Relaxed surfaces of Ag3Ge3SnSiP6 (Fmm2)

Miller indices refer to the conventional cell with roughly a = 14.7 Å, b = 14.6 Å, c = 10.4 Å. A slab's termination, or an adsorbate's site, needn't be the most stable one. Unless it was free, the lattice is the bulk crystal's, which may come from another functional.

A (201) slab (24 Ag, 24 Ge, 48 P, 8 Si and 8 Sn atoms), relaxed in r2SCAN+rVV10 with the first 56 atoms held:
112
Lattice="14.5779 0 0 7.289 12.7251 0 0 0 24.9903" pbc="T T F"
Ge 7.289 4.179 10.194
Ag 1.414 0.776 10.579
Ag 13.164 0.776 10.579
Ag 7.289 11.027 10.556
Ge 5.469 1.022 10.93
Ge 9.108 1.022 10.93
Si 3.644 4.195 10.885
Si 10.933 4.195 10.885
Ge 5.469 7.337 10.863
Ge 9.108 7.337 10.863
Ge 14.578 4.841 11.135
Ag 13.164 7.585 11.213
Ag 15.992 7.585 11.213
Ag 14.578 10.096 11.21
Sn 11.581 10.155 11.168
Sn 17.575 10.155 11.168
P 12.841 3.143 11.529
P 16.314 3.143 11.529
P 7.289 6.127 11.649
P 5.492 9.54 11.601
P 9.086 9.54 11.601
P 10.845 12.628 11.634
P 18.311 12.628 11.634
P 5.552 3.233 11.658
P 9.026 3.233 11.658
P 11.022 6.296 11.678
P 18.134 6.296 11.678
P 14.578 12.598 11.803
Ge 7.289 12.646 13.187
Ag 14.578 6.769 13.549
Ag 13.164 9.244 13.573
Ag 15.992 9.244 13.573
Ge 1.819 3.08 13.857
Ge 12.758 3.08 13.857
Ge 5.469 9.489 13.924
Ge 9.108 9.489 13.924
Si 10.933 12.663 13.879
Si 18.222 12.663 13.879
Ge 7.289 0.583 14.129
Ag 5.875 3.327 14.206
Ag 8.703 3.327 14.206
Ag 7.289 5.838 14.204
Sn 4.292 5.897 14.162
Sn 10.286 5.897 14.162
P 12.841 11.61 14.523
P 16.314 11.61 14.523
P 14.578 1.869 14.642
P 12.781 5.282 14.595
P 16.375 5.282 14.595
P 11.022 8.37 14.627
P 18.134 8.37 14.627
P 3.733 2.039 14.672
P 10.845 2.039 14.672
P 9.026 11.701 14.651
P 20.13 11.701 14.651
P 7.289 8.34 14.797
Ge 14.578 8.6 7.293
Ge 12.849 11.601 7.444
Ge 16.307 11.601 7.444
Ge 12.805 5.242 7.519
Ge 16.351 5.242 7.519
Ge 7.289 9.296 7.823
Sn 2.899 1.688 8.09
Sn 11.679 1.688 8.09
Ag 7.289 2.457 8.219
Ag 5.81 5.121 8.223
Ag 8.768 5.121 8.223
Si 10.971 8.511 8.344
Si 18.185 8.511 8.344
Ag 14.578 1.76 8.382
Ag 8.709 11.769 8.363
Ag 20.447 11.769 8.363
P 5.642 7.615 8.489
P 8.936 7.615 8.489
P 5.339 0.974 8.584
P 9.238 0.974 8.584
P 3.582 4.142 8.639
P 10.996 4.142 8.639
P 12.826 7.418 8.594
P 16.33 7.418 8.594
P 10.952 10.675 8.584
P 18.204 10.675 8.584
P 14.578 10.546 8.706
P 14.578 4.288 8.787
Ge 14.578 8.337 16.245
Ag 7.289 2.513 16.511
Ag 5.84 5.125 16.591
Ag 8.738 5.125 16.591
Ag 14.578 2.314 16.946
Si 10.912 8.445 16.918
Si 18.244 8.445 16.918
Ge 12.762 11.495 16.882
Ge 16.394 11.495 16.882
Ge 12.763 5.221 16.969
Ge 16.393 5.221 16.969
Ag 8.71 10.968 17.009
Ag 20.446 10.968 17.009
Ge 7.289 8.719 17.136
Sn 4.084 2.225 17.234
Sn 10.494 2.225 17.234
P 12.821 7.449 17.62
P 16.335 7.449 17.62
P 14.578 10.257 17.604
P 5.459 7.348 17.812
P 9.119 7.348 17.812
P 10.941 10.472 17.91
P 18.215 10.472 17.91
P 6.066 0.787 18.035
P 8.512 0.787 18.035
P 3.831 4.565 18.004
P 10.747 4.565 18.004
P 14.578 4.327 18.174

A (100) slab (24 Ag, 24 Ge, 48 P, 8 Si and 8 Sn atoms), relaxed in r2SCAN+rVV10:
112
Lattice="10.4097 0 0 0 14.5779 0 0 0 29.0378" pbc="T T F"
P 3.978 1.912 7.002
P 3.978 12.666 7.002
Sn 3.422 4.371 7.552
Sn 3.422 10.207 7.552
Ag 2.563 0 7.787
Ag 8.689 0 8.45
P 6.701 3.684 8.749
Ge 10.135 5.559 8.701
Ge 10.135 9.019 8.701
P 6.701 10.894 8.749
Ge 5.168 1.954 8.933
Ge 5.168 12.624 8.933
P 1.295 3.746 8.997
P 1.295 10.832 8.997
P 1.266 7.289 9.143
P 6.42 0 9.221
Ag 0.5 1.439 9.187
Ag 5.405 5.762 9.162
Ag 5.405 8.816 9.162
Ag 0.5 13.139 9.187
Ge 7.368 7.289 10.405
Ge 2.392 0 10.476
Si 7.691 3.717 10.736
Si 7.691 10.861 10.736
P 8.886 1.748 10.788
P 9.004 5.55 10.842
P 9.004 9.028 10.842
P 8.886 12.83 10.788
P 3.87 1.837 10.947
Si 2.489 3.658 10.871
P 3.644 5.604 10.918
P 3.644 8.974 10.918
Si 2.489 10.92 10.871
P 3.87 12.741 10.947
Ge 1.952 7.289 11.397
Ge 7.269 0 11.472
P 1.37 0 12.639
Ge 10.333 1.83 12.623
Ge 10.333 12.748 12.623
P 6.492 3.591 12.665
Ge 5.137 5.473 12.692
P 6.578 7.289 12.661
Ge 5.137 9.105 12.692
P 6.492 10.987 12.665
P 1.265 3.702 12.756
P 1.265 10.876 12.756
Ag 10.347 5.86 12.992
Ag 10.347 8.718 12.992
Ag 5.194 1.442 13.093
Ag 5.194 13.136 13.093
Ag 3.122 0 14.514
P 8.967 1.828 14.487
Sn 8.23 4.331 14.463
Ag 1.979 7.289 14.454
Ag 8.326 7.289 14.524
Sn 8.23 10.247 14.463
P 8.967 12.75 14.487
Ag 7.184 0 14.584
Sn 3.026 2.958 14.574
P 3.762 5.461 14.55
P 3.762 9.117 14.55
Sn 3.026 11.62 14.574
Ag 10.399 5.847 15.945
Ag 10.399 8.731 15.945
Ag 5.142 1.429 16.046
Ag 5.142 13.149 16.046
Ge 10.342 1.816 16.346
P 6.47 3.587 16.282
P 6.47 10.991 16.282
Ge 10.342 12.762 16.346
P 1.374 0 16.377
P 1.287 3.698 16.373
Ge 5.128 5.459 16.415
P 6.575 7.289 16.399
Ge 5.128 9.119 16.415
P 1.287 10.88 16.373
Ge 7.157 0 17.64
Ge 2.064 7.289 17.566
P 8.849 1.685 18.12
P 9.075 5.452 18.091
P 9.075 9.126 18.091
P 8.849 12.892 18.12
P 3.799 1.739 18.196
Si 7.694 3.631 18.166
P 3.681 5.541 18.25
P 3.681 9.037 18.25
Si 7.694 10.947 18.166
P 3.799 12.839 18.196
Si 2.487 3.572 18.302
Si 2.487 11.006 18.302
Ge 2.164 0 18.633
Ge 7.597 7.289 18.562
P 1.216 7.289 19.816
P 6.471 0 19.895
Ag 0.2 1.527 19.875
Ag 5.705 5.85 19.851
Ag 5.705 8.728 19.851
Ag 0.2 13.051 19.875
P 6.5 3.543 20.041
P 6.5 11.035 20.041
Ge 10.373 5.335 20.105
Ge 10.373 9.243 20.105
Ge 4.93 1.73 20.337
P 1.496 3.605 20.289
P 1.496 10.973 20.289
Ge 4.93 12.848 20.337
Ag 3.484 7.289 20.588
Ag 7.768 7.289 21.251
Sn 8.626 2.918 21.486
Sn 8.626 11.66 21.486
P 9.182 5.377 22.036
P 9.182 9.201 22.036

A (010) slab (24 Ag, 24 Ge, 48 P, 8 Si and 8 Sn atoms), relaxed in r2SCAN+rVV10:
112
Lattice="10.4097 0 0 0 14.6378 0 0 0 28.9779" pbc="T T F"
P 3.883 2.033 7.013
P 3.883 12.605 7.013
Ag 2.562 0 7.626
Ge 3.354 4.211 7.685
Ge 3.354 10.427 7.685
Ag 8.663 0 8.474
Ge 10.153 5.53 8.632
Ge 10.153 9.108 8.632
P 6.784 3.679 8.729
P 6.784 10.959 8.729
Ge 5.192 2.016 8.88
Ge 5.192 12.622 8.88
Ag 0.459 1.489 9.038
P 1.362 3.764 8.991
Ag 5.236 5.582 8.978
P 1.235 7.319 8.996
Ag 5.236 9.056 8.978
P 1.362 10.873 8.991
Ag 0.459 13.149 9.038
P 6.353 0 9.079
Sn 7.268 7.319 10.166
Sn 2.376 0 10.395
Si 7.737 3.732 10.74
Si 7.737 10.906 10.74
P 8.963 1.82 10.752
P 9.067 5.522 10.788
P 9.067 9.116 10.788
P 8.963 12.818 10.752
P 3.96 1.928 10.93
Si 2.542 3.68 10.893
P 3.723 5.579 10.914
P 3.723 9.059 10.914
Si 2.542 10.957 10.893
P 3.96 12.71 10.93
Sn 7.208 0 11.536
Sn 1.863 7.319 11.454
Ge 10.327 1.874 12.636
Ge 10.327 12.763 12.636
P 1.29 0 12.721
P 6.565 3.618 12.715
Ge 5.155 5.471 12.717
P 6.545 7.319 12.665
Ge 5.155 9.167 12.717
P 6.565 11.02 12.715
P 1.33 3.705 12.807
P 1.33 10.933 12.807
Ag 10.246 5.811 13.012
Ag 10.246 8.827 13.012
Ag 5.121 1.51 13.124
Ag 5.121 13.127 13.124
Ge 8.17 4.232 14.434
Ag 1.939 7.319 14.448
Ge 8.17 10.406 14.434
Ag 3.098 0 14.494
Ag 7.144 0 14.53
P 8.903 1.916 14.459
Ge 2.965 3.087 14.544
P 3.698 5.402 14.519
Ag 8.303 7.319 14.484
P 3.698 9.235 14.519
Ge 2.965 11.551 14.544
P 8.903 12.721 14.459
Ag 10.325 5.808 15.854
Ag 10.325 8.829 15.854
Ag 5.041 1.508 15.966
Ag 5.041 13.13 15.966
P 6.535 3.614 16.171
P 6.535 11.024 16.171
P 1.34 0 16.313
Ge 10.36 1.848 16.26
P 1.36 3.701 16.263
Ge 5.123 5.445 16.342
P 6.495 7.319 16.257
Ge 5.123 9.193 16.342
P 1.36 10.937 16.263
Ge 10.36 12.79 16.26
Sn 2.004 7.319 17.442
Sn 7.067 0 17.524
P 9.165 5.391 18.048
P 9.165 9.247 18.048
P 8.927 1.74 18.064
Si 7.747 3.638 18.085
Si 7.747 10.999 18.085
P 8.927 12.898 18.064
P 3.862 1.797 18.189
Si 2.532 3.587 18.238
P 3.758 5.499 18.226
P 3.758 9.139 18.226
Si 2.532 11.05 18.238
P 3.862 12.841 18.189
Sn 7.581 7.319 18.583
Sn 2.064 0 18.812
Ag 5.663 5.83 19.94
P 1.148 7.319 19.899
Ag 5.663 8.808 19.94
P 6.44 0 19.981
Ag 0.031 1.737 20
P 6.567 3.554 19.987
P 6.567 11.083 19.987
Ag 0.031 12.901 20
Ge 10.397 5.303 20.098
Ge 10.397 9.335 20.098
P 1.579 3.64 20.249
P 1.579 10.998 20.249
Ge 4.948 1.789 20.346
Ge 4.948 12.849 20.346
Ag 3.458 7.319 20.504
Ge 8.559 3.108 21.293
Ge 8.559 11.53 21.293
Ag 7.767 7.319 21.352
P 9.088 5.286 21.964
P 9.088 9.352 21.964
